Relaxed surfaces of Sr5Cr2O7 (Immm)

Miller indices refer to the conventional cell with roughly a = 3.6 Å, b = 4.0 Å, c = 30.7 Å. A slab's termination, or an adsorbate's site, needn't be the most stable one. Unless it was free, the lattice is the bulk crystal's, which may come from another functional.

A (001) slab (4 Cr, 14 O and 10 Sr atoms), relaxed in r2SCAN with the first 8 atoms held:
28
Lattice="5.2467 0 0 0.5182 5.2211 0 0 0 28.3923" pbc="T T F"
Sr 0 0 14.244
O 2.623 0 14.161
O 0.259 2.611 14.161
Sr 2.882 2.611 14.244
Cr 2.623 0 16.181
O 4.065 1.305 16.183
Cr 0.259 2.611 16.181
O 1.7 3.916 16.183
O 0 0 7.711
O 2.882 2.611 7.711
Sr 2.623 0 7.777
Sr 0.259 2.611 7.777
Cr 0 0 9.707
O 1.441 1.305 9.695
Cr 2.882 2.611 9.707
O 4.324 3.916 9.695
O 0 0 11.736
Sr 2.623 0 11.654
Sr 0.259 2.611 11.654
O 2.882 2.611 11.736
Sr 0 0 18.119
Sr 2.882 2.611 18.119
O 2.623 0 18.21
O 0.259 2.611 18.21
O 0 0 20.592
O 2.882 2.611 20.592
Sr 2.623 0 20.656
Sr 0.259 2.611 20.656

A (001) slab (4 Cr, 14 O and 10 Sr atoms), relaxed in r2SCAN:
28
Lattice="5.2467 0 0 0.5182 5.2211 0 0 0 28.4621" pbc="T T F"
O 0 0 7.716
O 2.882 2.611 7.716
Sr 2.623 0 7.783
Sr 0.259 2.611 7.783
Cr 0 0 9.712
O 1.441 1.305 9.703
Cr 2.882 2.611 9.712
O 4.324 3.916 9.703
O 0 0 11.737
Sr 2.623 0 11.667
Sr 0.259 2.611 11.667
O 2.882 2.611 11.737
Sr 0 0 14.231
O 2.623 0 14.231
O 0.259 2.611 14.231
Sr 2.882 2.611 14.231
O 0 0 16.725
O 2.882 2.611 16.725
Sr 2.623 0 16.795
Sr 0.259 2.611 16.795
Cr 0 0 18.751
O 1.441 1.305 18.759
Cr 2.882 2.611 18.751
O 4.324 3.916 18.759
O 0 0 20.746
Sr 2.623 0 20.679
Sr 0.259 2.611 20.679
O 2.882 2.611 20.746

A (110) slab (8 Cr, 28 O and 20 Sr atoms, net moment 4 μB), relaxed in r2SCAN:
56
Lattice="5.2467 0 0 -2.6233 15.487 0 0 0 25.8423" pbc="T T F"
O -1.049 10.99 8.068
Sr 2.581 2.471 9.037
O 0.069 6.518 9.042
Sr 2.63 6.537 9.047
Sr 0.026 9.036 9.002
Sr -0.012 12.946 9.026
O 0.024 2.476 9.054
Cr 0.109 4.504 9.084
O 2.631 9.039 9.134
Cr 2.754 10.988 9.053
O 2.598 12.926 9.136
Sr 2.533 15.474 9.086
O -0.091 15.481 9.16
O 3.722 4.519 10.221
O 1.202 10.973 10.309
Cr 2.274 4.519 11.49
O 2.345 2.496 11.564
Sr -0.288 2.594 11.602
Sr -0.275 6.445 11.603
O 2.353 6.548 11.556
O -0.254 8.953 11.592
Cr -0.284 10.967 11.574
O -0.253 12.979 11.61
Sr -0.282 15.472 11.644
O 2.356 15.482 11.581
Sr 2.358 9.068 11.662
Sr 2.359 12.883 11.665
O 0.897 4.52 12.891
O -1.674 10.967 12.951
Sr 4.751 0.015 14.198
O 4.722 2.508 14.232
Sr 2.111 2.604 14.177
Sr 2.111 6.419 14.18
O -0.524 6.534 14.25
Sr -0.502 9.042 14.239
Sr -0.489 12.893 14.24
O 2.114 0.005 14.261
Cr -0.493 4.52 14.269
O 2.116 8.939 14.286
O 2.124 12.991 14.278
Cr 2.195 10.968 14.352
O 3.267 4.514 15.533
O 0.747 10.968 15.621
O 4.56 0.006 16.683
O 1.871 2.561 16.707
O 1.838 6.448 16.708
Sr 1.936 0.013 16.756
Sr 4.481 2.541 16.816
Cr 1.715 4.499 16.789
Sr -0.804 6.451 16.841
Sr 1.839 8.95 16.796
O -0.846 8.969 16.801
Cr -0.887 10.983 16.758
O -0.801 13.011 16.788
Sr 1.888 13.016 16.805
O 0.272 4.497 17.774
